Relaxed structures from a DFT study of Yb in place of Al at the 180° domain wall on (10-10) in wurtzite AlN

They can include metastable forms and reference structures, such as a clean host or a free molecule. Learned potentials proposed many of the starting structures, and made any amorphous part.

The defect with the wall at one place (Al107N108Yb), relaxed in r2SCAN+rVV10:
216
Lattice="9.9454 0 0 0 9.3111 0 -0.0006 1.5534 24.2525" pbc="T T T"
N 2.712 2.242 0.945
N 7.684 2.242 0.95
N 2.712 5.346 0.95
N 2.712 8.45 0.945
N 7.683 8.449 0.95
Al 4.631 2.242 0.952
Al 9.602 2.241 0.958
Al 4.632 5.346 0.956
N 7.681 5.346 0.958
Al 9.6 5.346 0.972
Al 4.631 8.45 0.952
Al 9.602 8.45 0.958
N 0.242 0.69 1.821
Al 2.129 0.69 1.806
N 5.214 0.69 1.817
Al 7.101 0.69 1.808
N 0.243 3.791 1.824
Al 2.129 3.793 1.807
N 5.213 3.792 1.819
Al 7.1 3.792 1.811
N 0.243 6.9 1.824
Al 2.129 6.898 1.807
N 5.213 6.899 1.819
Al 7.099 6.899 1.811
N 2.721 0.691 3.603
Al 4.616 0.691 3.611
N 7.693 0.691 3.605
Al 9.589 0.691 3.613
N 2.721 3.793 3.605
Al 4.616 3.793 3.612
N 7.693 3.793 3.607
Al 9.589 3.792 3.615
N 2.721 6.898 3.605
Al 4.616 6.898 3.612
N 7.693 6.898 3.607
Al 9.589 6.899 3.615
N 0.235 2.241 4.499
Al 2.13 2.242 4.49
N 5.207 2.242 4.498
Al 7.102 2.241 4.492
N 0.235 5.345 4.496
Al 2.13 5.345 4.489
N 5.207 5.345 4.497
Al 7.103 5.345 4.491
N 0.235 8.451 4.497
Al 2.13 8.45 4.489
N 5.207 8.45 4.497
Al 7.102 8.45 4.491
N 2.729 2.242 6.284
Al 4.615 2.242 6.295
N 7.701 2.242 6.285
Al 9.588 2.242 6.295
N 2.729 5.345 6.282
Al 4.615 5.345 6.293
N 7.701 5.345 6.284
Al 9.588 5.345 6.292
N 2.729 8.451 6.282
Al 4.615 8.451 6.294
N 7.701 8.45 6.284
Al 9.588 8.451 6.292
Al 2.145 0.69 7.148
Al 7.116 0.69 7.15
Al 2.145 3.794 7.147
Al 7.116 3.794 7.149
N 0.229 6.898 7.143
Al 2.148 6.898 7.143
Al 7.115 6.898 7.146
N 0.226 0.69 7.151
N 5.197 0.69 7.155
N 0.226 3.795 7.15
N 5.197 3.794 7.155
N 5.196 6.898 7.152
Al 0.322 0.689 9.026
N 2.242 0.69 9.025
Al 5.296 0.691 9.032
N 7.214 0.69 9.026
Al 0.322 3.796 9.025
N 2.242 3.795 9.025
Al 5.295 3.794 9.032
N 7.214 3.795 9.026
Al 0.324 6.898 9.014
N 2.244 6.898 9.02
Al 5.295 6.898 9.028
N 7.212 6.898 9.02
Al 2.824 2.243 9.886
N 4.712 2.243 9.898
Al 7.797 2.243 9.885
N 9.683 2.243 9.883
Al 2.826 5.348 9.883
N 4.711 5.347 9.895
Al 7.796 5.349 9.881
N 9.683 5.353 9.879
Al 2.826 8.448 9.883
N 4.712 8.448 9.895
Al 7.796 8.447 9.881
N 9.683 8.443 9.879
Al 0.334 2.243 11.673
N 2.23 2.243 11.683
Al 5.311 2.243 11.691
N 7.207 2.243 11.685
Al 5.309 5.349 11.687
Al 0.342 5.361 11.665
N 2.236 5.351 11.681
N 7.202 5.352 11.677
Al 0.342 8.435 11.665
N 2.236 8.445 11.681
Al 5.309 8.447 11.688
N 7.202 8.444 11.677
N 9.692 3.818 12.526
N 9.692 9.979 12.526
Al 2.82 3.796 12.572
N 4.715 3.797 12.575
Al 7.795 3.803 12.565
Al 2.822 6.898 12.582
N 4.72 6.898 12.585
Al 7.791 6.898 12.576
N 9.692 6.898 12.579
Al 2.82 10 12.572
N 4.715 9.999 12.575
Al 7.795 9.993 12.565
Al 0.333 3.812 14.304
Al 0.333 9.985 14.304
N 2.238 3.791 14.372
Al 5.311 3.811 14.363
N 7.193 3.82 14.354
Al 0.334 6.898 14.374
N 2.229 6.898 14.377
Al 5.31 6.898 14.377
N 7.211 6.898 14.372
N 2.238 10.006 14.372
Al 5.311 9.985 14.363
N 7.193 9.976 14.354
N 9.61 2.243 15.018
Al 7.752 2.243 15.206
Al 2.884 2.243 15.252
N 4.777 2.243 15.257
Al 2.817 5.346 15.274
N 4.713 5.349 15.275
Al 7.796 5.348 15.272
N 9.701 5.337 15.277
N 4.713 8.447 15.275
Al 7.796 8.448 15.272
Al 2.817 8.451 15.274
N 9.701 8.459 15.277
Yb 0.275 2.243 17.058
N 2.438 2.243 17.068
Al 5.33 2.243 17.07
N 7.282 2.243 17.066
N 2.241 5.341 17.074
Al 0.337 5.384 17.088
Al 5.311 5.362 17.065
N 7.193 5.366 17.057
Al 0.337 8.413 17.088
Al 5.311 8.435 17.065
N 7.193 8.431 17.057
N 2.241 8.456 17.074
Al 2.886 3.809 17.98
N 4.778 3.807 17.981
Al 7.754 3.844 18.002
Al 2.821 6.899 17.975
N 4.714 6.899 17.976
Al 7.802 6.899 17.97
N 9.696 6.899 17.984
Al 2.886 9.988 17.98
N 4.778 9.989 17.981
Al 7.754 9.953 18.002
N 9.614 3.987 18.097
N 9.614 9.81 18.097
Al 0.333 3.837 19.819
N 2.24 3.799 19.762
Al 5.311 3.799 19.788
N 7.195 3.798 19.797
Al 0.329 6.899 19.784
N 2.23 6.899 19.767
Al 5.31 6.899 19.768
N 7.211 6.899 19.766
Al 0.333 9.961 19.819
N 2.24 9.998 19.762
Al 5.311 9.999 19.788
N 7.195 9.999 19.797
Al 2.821 2.243 20.657
N 4.714 2.243 20.667
Al 7.802 2.243 20.666
N 9.702 2.243 20.666
Al 2.825 5.352 20.664
N 4.718 5.353 20.67
Al 7.802 5.353 20.674
N 9.694 5.37 20.717
Al 2.825 8.446 20.664
N 4.718 8.445 20.67
Al 7.802 8.445 20.674
N 9.694 8.428 20.717
Al 0.339 2.243 22.472
N 2.226 2.243 22.452
Al 5.313 2.243 22.465
N 7.202 2.243 22.459
N 2.23 5.348 22.459
Al 5.311 5.349 22.469
Al 0.343 5.356 22.495
N 7.198 5.351 22.465
Al 0.343 8.442 22.495
N 2.23 8.45 22.459
Al 5.312 8.448 22.469
N 7.198 8.447 22.465
Al 2.812 3.794 23.321
N 4.731 3.795 23.327
Al 7.783 3.796 23.325
N 9.704 3.794 23.335
Al 2.815 6.899 23.326
N 4.73 6.899 23.332
Al 7.785 6.899 23.334
Al 2.812 10.004 23.321
N 4.731 10.003 23.327
Al 7.783 10.002 23.326
N 9.704 10.004 23.335
N 9.705 6.899 23.358

The defect with the wall at one place (Al107N108Yb), relaxed in r2SCAN+rVV10:
216
Lattice="9.9454 0 0 0 9.3111 0 -0.0006 1.5534 24.2525" pbc="T T T"
N 2.728 2.241 0.928
Al 4.645 2.241 0.936
N 7.697 2.241 0.928
Al 9.616 2.241 0.922
N 2.726 5.345 0.934
Al 4.645 5.345 0.94
N 7.698 5.344 0.933
Al 9.618 5.343 0.934
N 2.726 8.449 0.934
Al 4.645 8.449 0.94
N 7.698 8.449 0.933
Al 9.618 8.45 0.933
N 0.257 0.696 1.787
Al 2.144 0.692 1.789
N 5.229 0.691 1.803
Al 7.114 0.691 1.791
N 0.257 3.786 1.788
Al 2.144 3.79 1.79
N 5.229 3.792 1.804
Al 7.114 3.791 1.792
N 0.257 6.897 1.792
Al 2.143 6.897 1.793
N 5.228 6.897 1.806
Al 7.116 6.897 1.794
N 2.738 0.695 3.585
Al 4.631 0.692 3.596
N 7.704 0.695 3.589
Al 9.598 0.704 3.573
N 2.738 3.787 3.585
Al 4.63 3.79 3.596
N 7.704 3.788 3.59
Al 9.598 3.778 3.573
N 2.733 6.897 3.593
Al 4.629 6.897 3.599
N 7.71 6.897 3.591
Al 9.606 6.897 3.582
N 0.248 5.322 4.434
N 0.248 8.472 4.434
N 0.247 2.241 4.487
Al 2.149 2.241 4.485
N 5.22 2.241 4.493
Al 7.118 2.241 4.49
Al 2.145 5.337 4.473
N 5.224 5.343 4.483
Al 7.12 5.343 4.48
Al 2.145 8.457 4.473
N 5.225 8.451 4.483
Al 7.12 8.45 4.48
Al 9.606 5.328 6.212
Al 9.606 8.466 6.212
N 2.729 2.241 6.28
Al 4.63 2.241 6.285
N 7.71 2.241 6.285
Al 9.606 2.241 6.282
N 2.747 5.319 6.262
Al 4.629 5.329 6.271
N 7.702 5.349 6.28
N 7.702 8.445 6.28
N 2.747 8.475 6.262
Al 4.629 8.465 6.271
N 0.33 6.897 6.927
Al 2.188 6.897 7.114
N 0.239 0.68 7.186
Al 2.144 0.691 7.18
N 5.227 0.692 7.183
Al 7.123 0.689 7.182
N 0.239 3.802 7.186
Al 2.144 3.792 7.18
N 5.227 3.791 7.183
Al 7.123 3.794 7.182
N 5.163 6.897 7.165
Al 7.056 6.897 7.161
N 2.746 0.709 8.966
Al 4.629 0.705 8.973
N 7.698 0.684 8.982
Al 9.602 0.727 8.996
N 2.746 3.774 8.966
Al 4.629 3.778 8.973
N 7.698 3.799 8.982
Al 9.602 3.756 8.996
N 2.657 6.897 8.974
Al 4.609 6.897 8.978
N 7.502 6.897 8.976
Yb 9.666 6.897 8.966
N 0.244 2.242 9.892
Al 2.138 2.242 9.878
N 5.226 2.242 9.884
Al 7.119 2.242 9.883
Al 2.186 5.296 9.911
N 5.161 5.333 9.889
Al 7.054 5.331 9.888
Al 2.186 8.498 9.911
N 5.161 8.462 9.889
Al 7.054 8.463 9.888
N 0.326 5.154 10.005
N 0.326 8.641 10.005
N 2.729 2.242 11.674
Al 4.63 2.242 11.677
N 7.709 2.242 11.676
Al 9.611 2.242 11.692
N 2.745 5.342 11.706
Al 4.629 5.342 11.697
N 7.699 5.341 11.671
Al 9.606 5.304 11.727
N 2.744 8.453 11.706
Al 4.629 8.453 11.697
N 7.699 8.454 11.671
Al 9.606 8.491 11.727
N 0.246 3.771 12.625
Al 2.137 3.788 12.583
N 5.221 3.788 12.578
Al 7.114 3.789 12.572
N 0.238 6.897 12.574
Al 2.138 6.897 12.574
N 5.226 6.897 12.576
Al 7.118 6.897 12.566
N 0.246 10.024 12.625
Al 2.138 10.007 12.583
N 5.221 10.007 12.578
Al 7.114 10.006 12.572
N 2.742 3.79 14.373
Al 4.628 3.792 14.377
N 7.709 3.793 14.368
Al 9.596 3.785 14.404
N 2.738 6.897 14.367
Al 4.627 6.897 14.373
N 7.713 6.897 14.361
Al 9.6 6.897 14.38
N 2.742 10.005 14.373
Al 4.628 10.004 14.377
N 7.709 10.002 14.367
Al 9.596 10.01 14.404
Al 2.155 2.242 15.243
N 5.209 2.242 15.241
Al 7.125 2.242 15.235
N 0.236 5.347 15.244
Al 2.156 5.345 15.234
N 5.209 5.346 15.235
Al 7.127 5.347 15.229
N 0.236 8.448 15.244
N 5.209 8.449 15.235
Al 7.127 8.448 15.229
Al 2.156 8.45 15.234
N 0.235 2.242 15.267
Al 0.34 2.242 17.132
N 2.259 2.242 17.119
Al 5.308 2.242 17.117
N 7.228 2.242 17.11
Al 0.337 5.347 17.119
N 2.256 5.346 17.111
Al 5.309 5.346 17.113
N 7.229 5.346 17.106
Al 0.338 8.449 17.119
N 2.257 8.45 17.11
Al 5.309 8.449 17.112
N 7.228 8.449 17.106
Al 2.84 3.795 17.972
N 4.727 3.795 17.98
Al 7.811 3.795 17.968
N 9.697 3.797 17.985
Al 2.839 6.898 17.969
N 4.726 6.898 17.978
Al 7.811 6.898 17.967
N 9.698 6.898 17.982
Al 2.84 10 17.972
N 4.727 10 17.98
Al 7.811 10.001 17.968
N 9.697 9.998 17.985
Al 0.351 3.796 19.776
N 2.247 3.795 19.768
Al 5.324 3.795 19.773
N 7.219 3.795 19.766
Al 0.351 6.898 19.773
N 2.247 6.898 19.766
Al 5.323 6.898 19.772
N 7.219 6.898 19.764
Al 0.351 10 19.776
N 2.247 10 19.768
Al 5.324 10.001 19.773
N 7.219 10.001 19.765
Al 7.81 2.242 20.65
Al 7.81 5.347 20.65
Al 2.837 2.242 20.651
N 4.732 2.242 20.657
N 9.705 2.242 20.657
Al 2.837 5.347 20.652
N 4.732 5.347 20.658
N 9.705 5.348 20.658
Al 2.837 8.449 20.653
N 4.733 8.449 20.659
Al 7.81 8.449 20.651
N 9.705 8.449 20.66
N 2.239 2.242 22.445
N 7.21 2.241 22.442
N 2.239 5.347 22.445
N 7.21 5.348 22.442
N 2.239 8.45 22.446
N 7.211 8.45 22.445
Al 0.352 2.242 22.452
Al 5.324 2.242 22.454
Al 0.352 5.347 22.453
Al 5.324 5.347 22.454
Al 0.352 8.45 22.456
Al 5.325 8.45 22.456
Al 2.825 3.794 23.306
N 4.744 3.794 23.312
Al 7.792 3.794 23.304
N 9.711 3.794 23.304
Al 2.823 6.898 23.311
N 4.743 6.898 23.316
Al 7.794 6.898 23.309
N 9.713 6.898 23.312
Al 2.823 10.002 23.31
N 4.743 10.002 23.316
Al 7.795 10.002 23.308
N 9.713 10.002 23.311

The defect with the wall at one place (Al107N108Yb), relaxed in r2SCAN+rVV10:
216
Lattice="9.9454 0 0 0 9.3111 0 -0.0006 1.5534 24.2525" pbc="T T T"
N 2.714 2.242 0.935
Al 4.633 2.242 0.94
N 7.686 2.241 0.936
Al 9.606 2.241 0.939
N 2.714 5.347 0.935
Al 4.633 5.347 0.94
N 7.686 5.347 0.936
Al 9.606 5.348 0.939
N 2.714 8.45 0.937
Al 4.633 8.45 0.942
N 7.686 8.45 0.938
Al 9.606 8.449 0.942
N 0.245 0.691 1.804
Al 2.132 0.691 1.795
N 5.217 0.691 1.806
Al 7.104 0.69 1.796
N 0.245 3.794 1.796
Al 2.132 3.794 1.792
N 5.217 3.794 1.803
Al 7.103 3.794 1.792
N 0.245 6.898 1.804
Al 2.132 6.898 1.795
N 5.217 6.898 1.807
Al 7.104 6.898 1.797
N 2.724 0.691 3.593
Al 4.62 0.691 3.6
N 7.697 0.691 3.594
Al 9.593 0.692 3.596
N 2.726 3.794 3.588
Al 4.62 3.794 3.596
N 7.696 3.794 3.588
Al 9.591 3.794 3.585
N 2.724 6.897 3.593
Al 4.62 6.898 3.6
N 7.697 6.898 3.594
Al 9.593 6.897 3.596
N 0.238 2.249 4.471
Al 2.134 2.246 4.476
N 5.211 2.244 4.484
Al 7.105 2.244 4.476
N 0.238 5.339 4.471
Al 2.134 5.343 4.476
N 5.211 5.344 4.484
Al 7.105 5.344 4.476
N 0.236 8.45 4.478
Al 2.131 8.45 4.476
N 5.214 8.45 4.484
Al 7.11 8.45 4.481
Al 4.619 2.249 6.28
N 7.703 2.246 6.27
N 2.735 2.252 6.27
Al 9.59 2.253 6.263
N 2.735 5.338 6.27
Al 4.619 5.34 6.28
N 7.703 5.343 6.27
Al 9.59 5.336 6.263
Al 4.619 8.45 6.278
N 7.704 8.45 6.282
N 2.736 8.45 6.267
Al 9.595 8.45 6.28
N 0.25 0.711 7.093
Al 2.162 0.695 7.127
N 5.19 0.694 7.139
Al 7.112 0.698 7.135
N 0.223 3.795 7.148
Al 2.144 3.795 7.144
Al 7.122 3.795 7.146
N 0.25 6.878 7.093
Al 2.161 6.895 7.127
N 5.19 6.895 7.139
Al 7.112 6.891 7.135
N 5.203 3.795 7.152
Al 0.312 0.711 8.953
N 2.243 0.687 9.015
Al 5.29 0.708 9.017
N 7.189 0.719 9.011
Al 0.315 3.795 9.028
N 2.232 3.795 9.026
Al 5.295 3.795 9.031
N 7.219 3.795 9.024
Al 0.312 6.878 8.953
N 2.242 6.903 9.015
Al 5.29 6.881 9.017
N 7.189 6.87 9.011
N 9.592 8.45 9.627
Al 7.747 8.45 9.82
Al 2.814 2.242 9.89
N 4.7 2.247 9.902
Al 7.792 2.245 9.894
N 9.688 2.233 9.905
Al 2.813 5.348 9.89
N 4.7 5.342 9.902
Al 7.793 5.344 9.894
N 9.688 5.356 9.905
Al 2.876 8.45 9.867
N 4.76 8.45 9.883
N 2.237 2.238 11.697
Al 0.336 2.279 11.717
Al 5.308 2.258 11.694
N 7.188 2.263 11.684
Al 0.336 5.309 11.717
Al 5.308 5.332 11.694
N 7.188 5.327 11.684
N 2.236 5.352 11.697
Yb 0.267 8.449 11.674
N 2.428 8.45 11.69
Al 5.327 8.45 11.697
N 7.277 8.45 11.689
Al 2.815 3.795 12.598
N 4.709 3.795 12.6
Al 7.795 3.795 12.595
N 9.691 3.794 12.607
Al 7.748 6.85 12.626
Al 2.877 6.885 12.603
N 4.772 6.886 12.604
Al 2.877 10.015 12.602
N 4.772 10.014 12.604
Al 7.749 10.05 12.626
N 9.611 0.879 12.719
N 9.61 6.709 12.72
Al 0.326 3.795 14.407
N 2.226 3.795 14.391
Al 5.307 3.795 14.392
N 7.207 3.795 14.391
Al 0.331 6.858 14.441
N 2.236 6.894 14.387
Al 5.307 6.895 14.411
N 7.19 6.896 14.421
Al 0.331 10.042 14.441
N 2.236 10.007 14.387
Al 5.307 10.006 14.411
N 7.191 10.005 14.421
Al 2.819 2.248 15.293
N 4.714 2.249 15.294
Al 7.795 2.248 15.303
N 9.69 2.265 15.339
Al 2.818 5.342 15.293
N 4.714 5.341 15.294
Al 7.795 5.342 15.303
N 9.69 5.324 15.339
Al 2.814 8.45 15.287
N 4.71 8.45 15.291
Al 7.794 8.45 15.295
N 9.697 8.45 15.29
N 2.234 2.245 17.087
Al 5.305 2.245 17.085
N 7.201 2.247 17.091
Al 0.336 2.252 17.111
Al 0.336 5.338 17.111
N 2.234 5.346 17.087
Al 5.305 5.345 17.086
N 7.201 5.344 17.091
Al 0.333 8.45 17.089
N 2.23 8.451 17.08
Al 5.307 8.451 17.082
N 7.205 8.451 17.086
Al 2.824 3.795 17.982
N 4.718 3.795 17.981
Al 7.793 3.795 17.986
N 9.689 3.795 18.005
Al 2.822 6.9 17.976
N 4.718 6.899 17.976
Al 7.793 6.898 17.979
N 9.691 6.9 17.984
Al 2.822 10.002 17.976
N 4.718 10.002 17.976
Al 7.793 10.003 17.979
N 9.691 10.001 17.984
Al 0.335 3.795 19.786
N 2.233 3.795 19.773
Al 5.307 3.795 19.772
N 7.203 3.795 19.775
Al 0.334 6.9 19.774
N 2.233 6.899 19.768
Al 5.307 6.899 19.768
N 7.205 6.899 19.77
Al 0.334 10.001 19.774
N 2.233 10.002 19.767
Al 5.307 10.002 19.768
N 7.205 10.003 19.769
Al 2.826 2.242 20.657
N 4.719 2.242 20.661
Al 7.797 2.242 20.659
N 9.692 2.24 20.667
Al 2.826 5.348 20.657
N 4.719 5.348 20.661
Al 7.798 5.348 20.659
N 9.692 5.35 20.667
Al 2.825 8.451 20.655
N 4.719 8.451 20.66
Al 7.797 8.451 20.656
N 9.692 8.451 20.664
N 2.227 2.243 22.449
N 7.198 2.243 22.45
N 2.227 5.348 22.449
N 7.198 5.348 22.45
N 2.227 8.451 22.447
N 7.198 8.451 22.448
Al 0.34 2.242 22.461
Al 5.312 2.243 22.457
Al 0.339 5.349 22.461
Al 5.312 5.348 22.457
Al 0.339 8.451 22.459
Al 5.312 8.451 22.456
Al 2.811 3.795 23.312
N 4.73 3.795 23.316
Al 7.783 3.795 23.312
N 9.702 3.795 23.317
Al 2.812 6.9 23.312
N 4.73 6.9 23.317
Al 7.783 6.9 23.312
N 9.702 6.901 23.318
Al 2.811 10.003 23.313
N 4.73 10.003 23.318
Al 7.783 10.002 23.314
N 9.702 10.002 23.32

The defect with the wall at one place (Al107N108Yb), relaxed in r2SCAN+rVV10:
216
Lattice="9.9454 0 0 0 9.3111 0 -0.0006 1.5534 24.2525" pbc="T T T"
N 2.716 2.241 0.935
Al 4.634 2.241 0.94
N 7.687 2.241 0.936
Al 9.607 2.241 0.936
N 2.716 5.347 0.935
Al 4.634 5.346 0.941
N 7.687 5.347 0.936
Al 9.607 5.347 0.937
N 2.716 8.449 0.937
Al 4.635 8.449 0.942
N 7.687 8.449 0.938
Al 9.607 8.449 0.941
N 0.247 0.691 1.801
Al 2.134 0.69 1.795
N 5.219 0.69 1.807
Al 7.106 0.69 1.797
N 0.248 3.794 1.793
Al 2.135 3.794 1.792
N 5.219 3.794 1.804
Al 7.105 3.794 1.793
N 0.247 6.897 1.802
Al 2.134 6.897 1.796
N 5.219 6.898 1.807
Al 7.106 6.898 1.798
N 2.729 0.691 3.592
Al 4.623 0.691 3.599
N 7.701 0.691 3.594
Al 9.596 0.692 3.592
N 2.73 3.794 3.586
Al 4.623 3.794 3.597
N 7.699 3.794 3.588
Al 9.593 3.794 3.579
N 2.729 6.897 3.592
Al 4.623 6.898 3.599
N 7.701 6.897 3.594
Al 9.596 6.896 3.592
Al 2.142 2.245 4.478
N 5.215 2.243 4.486
Al 7.111 2.244 4.481
N 0.244 2.251 4.466
N 0.244 5.337 4.466
Al 2.142 5.343 4.478
N 5.215 5.345 4.486
Al 7.111 5.344 4.481
N 0.244 8.45 4.471
Al 2.141 8.45 4.48
N 5.217 8.45 4.488
Al 7.116 8.45 4.485
N 2.736 2.249 6.27
Al 4.631 2.244 6.28
N 7.7 2.248 6.273
Al 9.598 2.259 6.25
N 2.736 5.339 6.27
Al 4.631 5.344 6.28
N 7.701 5.341 6.274
Al 9.598 5.329 6.25
N 2.732 8.45 6.274
Al 4.63 8.45 6.28
N 7.709 8.45 6.278
Al 9.61 8.45 6.262
N 0.25 0.718 7.109
N 0.25 6.87 7.109
Al 2.144 0.698 7.152
N 5.222 0.69 7.172
Al 7.114 0.693 7.161
N 0.242 3.794 7.172
Al 2.139 3.794 7.166
N 5.217 3.794 7.178
Al 7.111 3.794 7.172
Al 2.143 6.891 7.152
N 5.222 6.899 7.172
Al 7.114 6.895 7.161
N 2.759 0.705 8.943
Al 9.606 0.718 8.887
N 2.759 6.884 8.943
Al 9.606 6.87 8.887
Al 4.639 0.694 8.971
N 7.714 0.7 8.958
N 2.729 3.795 8.964
Al 4.617 3.794 8.971
N 7.712 3.794 8.969
Al 9.6 3.794 8.976
Al 4.639 6.895 8.971
N 7.714 6.889 8.958
N 0.295 8.45 9.568
N 0.234 2.232 9.844
Al 2.158 2.237 9.834
N 5.199 2.246 9.839
Al 7.12 2.247 9.84
N 5.199 5.343 9.839
Al 7.12 5.342 9.84
N 0.234 5.357 9.844
Al 2.158 5.352 9.834
Al 2.184 8.45 9.778
N 5.237 8.45 9.848
Al 7.144 8.45 9.822
N 2.253 2.242 11.715
Al 0.331 2.284 11.739
Al 5.282 2.255 11.72
N 7.184 2.264 11.717
Al 0.331 5.304 11.739
N 2.253 5.347 11.715
Al 5.282 5.335 11.72
N 7.184 5.325 11.717
Yb 0.104 8.45 11.687
N 2.336 8.45 11.66
Al 5.315 8.45 11.725
N 7.328 8.45 11.727
Al 2.818 3.795 12.595
N 4.699 3.795 12.605
Al 7.798 3.795 12.593
N 9.682 3.794 12.607
Al 7.744 6.826 12.648
Al 2.841 6.905 12.575
N 4.741 6.898 12.602
Al 2.841 9.996 12.575
N 4.741 10.002 12.602
Al 7.744 10.074 12.648
N 9.597 0.91 12.74
N 9.597 6.678 12.741
Al 0.319 3.795 14.412
N 2.217 3.795 14.39
Al 5.304 3.795 14.398
N 7.203 3.795 14.394
Al 0.329 6.855 14.45
N 2.23 6.897 14.381
Al 5.288 6.896 14.415
N 7.171 6.894 14.431
Al 0.33 10.046 14.45
N 2.23 10.004 14.38
Al 5.288 10.005 14.415
N 7.171 10.007 14.431
Al 2.809 2.247 15.288
N 4.705 2.25 15.293
Al 7.787 2.25 15.31
N 9.682 2.267 15.346
Al 2.809 5.342 15.288
N 4.705 5.34 15.294
Al 7.787 5.34 15.31
N 9.682 5.323 15.346
Al 2.803 8.45 15.284
N 4.698 8.45 15.295
Al 7.781 8.45 15.298
N 9.686 8.45 15.288
N 2.228 2.244 17.085
Al 5.297 2.245 17.087
N 7.193 2.247 17.096
Al 0.331 2.253 17.115
Al 0.331 5.337 17.116
N 2.228 5.346 17.085
Al 5.297 5.345 17.087
N 7.193 5.343 17.096
Al 0.324 8.45 17.089
N 2.221 8.45 17.079
Al 5.3 8.45 17.084
N 7.198 8.45 17.09
Al 2.818 3.795 17.98
N 4.712 3.795 17.982
Al 7.787 3.795 17.99
N 9.684 3.795 18.009
Al 2.815 6.9 17.975
N 4.711 6.899 17.977
Al 7.787 6.897 17.982
N 9.684 6.9 17.986
Al 2.815 10.001 17.975
N 4.712 10.002 17.977
Al 7.787 10.004 17.981
N 9.684 10.001 17.985
Al 0.331 3.795 19.788
N 2.229 3.795 19.772
Al 5.302 3.795 19.773
N 7.198 3.795 19.778
Al 0.33 6.9 19.775
N 2.228 6.899 19.767
Al 5.302 6.899 19.769
N 7.2 6.899 19.772
Al 0.33 10.001 19.774
N 2.228 10.002 19.767
Al 5.302 10.002 19.769
N 7.2 10.003 19.772
Al 2.822 2.242 20.656
N 4.715 2.242 20.662
Al 7.794 2.242 20.66
N 9.688 2.24 20.668
Al 2.822 5.348 20.656
N 4.715 5.348 20.662
Al 7.794 5.348 20.66
N 9.688 5.35 20.668
Al 2.822 8.451 20.655
N 4.716 8.451 20.66
Al 7.794 8.451 20.658
N 9.688 8.451 20.665
N 2.225 2.243 22.449
N 2.225 5.348 22.449
N 2.225 8.451 22.448
N 7.196 8.451 22.449
Al 0.338 2.241 22.461
Al 5.31 2.243 22.457
N 7.196 2.242 22.451
Al 0.338 5.348 22.461
Al 5.31 5.348 22.457
N 7.196 5.348 22.451
Al 0.338 8.451 22.459
Al 5.31 8.451 22.456
Al 2.811 3.795 23.312
N 4.73 3.795 23.317
Al 7.782 3.795 23.313
N 9.701 3.795 23.315
Al 2.811 6.9 23.312
N 4.73 6.9 23.317
Al 7.782 6.9 23.313
N 9.701 6.9 23.317
Al 2.811 10.002 23.313
N 4.729 10.002 23.318
Al 7.782 10.002 23.314
N 9.701 10.002 23.319
